Relaxed crystal structures

LaYB8 (P42/mnm), relaxed in r2SCAN:
{"group": "P4_2/mnm", "cell": {"a": 7.214, "c": 8.221}, "sites": [["La", "4f", 0.3177, 0.3177, 0], ["Y", "4g", 0.1799, 0.8201, 0], ["B", "8h", 0, 0.5, 0.1023], ["B", "8j", 0.088, 0.088, 0.2432], ["B", "16k", 0.1742, 0.5387, 0.2513]]}

LaPaB8 (P42/mnm), relaxed in r2SCAN:
{"group": "P4_2/mnm", "cell": {"a": 7.205, "c": 8.184}, "sites": [["La", "4f", 0.316, 0.316, 0], ["Pa", "4g", 0.1837, 0.8163, 0], ["B", "8h", 0, 0.5, 0.1006], ["B", "8j", 0.089, 0.089, 0.2421], ["B", "16k", 0.1752, 0.5391, 0.2513]]}

LaPaB8 (P42/mnm), relaxed in PBEsol:
{"group": "P4_2/mnm", "cell": {"a": 7.155, "c": 8.118}, "sites": [["La", "4f", 0.3153, 0.3153, 0], ["Pa", "4g", 0.1843, 0.8157, 0], ["B", "8h", 0, 0.5, 0.1008], ["B", "8j", 0.0883, 0.0883, 0.2416], ["B", "16k", 0.176, 0.5394, 0.2513]]}

La7Be3B39 (R3), relaxed in r2SCAN:
{"group": "R3", "cell": {"a": 15.703, "c": 7.262}, "sites": [["La", "3a", 0, 0, 0.5], ["La", "9b", 0.2392, 0.193, 0.8354], ["La", "9b", 0.7605, 0.8101, 0.1766], ["Be", "9b", 0.5502, 0.438, 0.7759], ["B", "9b", 0.9288, 0.9434, 0.9001], ["B", "9b", 0.0706, 0.0579, 0.0985], ["B", "9b", 0.1651, 0.136, 0.2322], ["B", "9b", 0.3081, 0.25, 0.431], ["B", "9b", 0.4033, 0.3224, 0.5655], ["B", "9b", 0.6484, 0.5204, 0.9157], ["B", "9b", 0.7906, 0.6316, 0.1072], ["B", "9b", 0.8853, 0.7074, 0.2352], ["B", "9b", 0.0288, 0.8196, 0.4324], ["B", "9b", 0.1224, 0.893, 0.572], ["B", "9b", 0.2594, 0.0046, 0.7816], ["B", "9b", 0.3531, 0.0832, 0.9163], ["B", "9b", 0.4961, 0.2008, 0.1072]]}

LaNdAl2O6 (I-42m), relaxed in r2SCAN:
{"group": "I-42m", "cell": {"a": 5.323, "c": 7.59}, "sites": [["La", "2a", 0, 0, 0], ["Nd", "2b", 0, 0, 0.5], ["Al", "4d", 0, 0.5, 0.25], ["O", "4c", 0, 0.5, 0], ["O", "8i", 0.2157, 0.2157, 0.2534]]}

LaCeAl2O6 (I-42m), relaxed in r2SCAN:
{"group": "I-42m", "cell": {"a": 5.337, "c": 7.598}, "sites": [["La", "2a", 0, 0, 0], ["Ce", "2b", 0, 0, 0.5], ["Al", "4d", 0, 0.5, 0.25], ["O", "4c", 0, 0.5, 0], ["O", "8i", 0.2206, 0.2206, 0.2513]]}

LaNdAl2O6 (P4/nbm), relaxed in r2SCAN:
{"group": "P4/nbm", "origin": 2, "cell": {"a": 5.323, "c": 7.587}, "sites": [["La", "2c", 0.75, 0.25, 0], ["Nd", "2d", 0.75, 0.25, 0.5], ["Al", "4g", 0.25, 0.25, 0.2522], ["O", "2a", 0.25, 0.25, 0], ["O", "2b", 0.25, 0.25, 0.5], ["O", "8m", 0.0337, 0.9663, 0.2531]]}

LaPrAl2O6 (I-42m), relaxed in r2SCAN:
{"group": "I-42m", "cell": {"a": 5.337, "c": 7.598}, "sites": [["La", "2a", 0, 0, 0], ["Pr", "2b", 0, 0, 0.5], ["Al", "4d", 0, 0.5, 0.25], ["O", "4c", 0, 0.5, 0], ["O", "8i", 0.2196, 0.2196, 0.2517]]}

LaPrAl2O6 (R32), relaxed in r2SCAN:
{"group": "R32", "cell": {"a": 5.361, "c": 13.055}, "sites": [["La", "3a", 0, 0, 0], ["Pr", "3b", 0, 0, 0.5], ["Al", "6c", 0, 0, 0.25], ["O", "9d", 0.4651, 0, 0], ["O", "9e", 0.5383, 0, 0.5]]}

LaPrAl2O6 (Pmma), relaxed in r2SCAN:
{"group": "Pmma", "cell": {"a": 5.342, "b": 7.551, "c": 5.369}, "sites": [["La", "2e", 0.25, 0, 0.2481], ["Pr", "2f", 0.25, 0.5, 0.251], ["Al", "4k", 0.25, 0.2513, 0.7501], ["O", "2e", 0.25, 0, 0.7078], ["O", "2f", 0.25, 0.5, 0.7954], ["O", "4g", 0, 0.2292, 0], ["O", "4h", 0, 0.2745, 0.5]]}
